Relaxed crystal structures

TmNiO3 (P21/c), relaxed in r2SCAN+U:
{"group": "P2_1/n", "cell": {"a": 5.102, "b": 5.485, "c": 7.334, "beta": 90.2}, "sites": [["Tm", "4e", 0.9777, 0.0784, 0.2506], ["Ni", "2b", 0.5, 0, 0], ["Ni", "2c", 0.5, 0, 0.5], ["O", "4e", 0.111, 0.4641, 0.2435], ["O", "4e", 0.6972, 0.3129, 0.0533], ["O", "4e", 0.1821, 0.203, 0.9431]]}

BaNi3O6 (Cmcm), relaxed in r2SCAN+U:
{"group": "Cmcm", "cell": {"a": 8.552, "b": 4.944, "c": 12.313}, "sites": [["Ba", "4c", 0, 0.6928, 0.25], ["Ni", "4a", 0, 0, 0], ["Ni", "8e", 0.3327, 0, 0], ["O", "8f", 0, 0.3552, 0.0807], ["O", "16h", 0.1789, 0.8219, 0.0813]]}
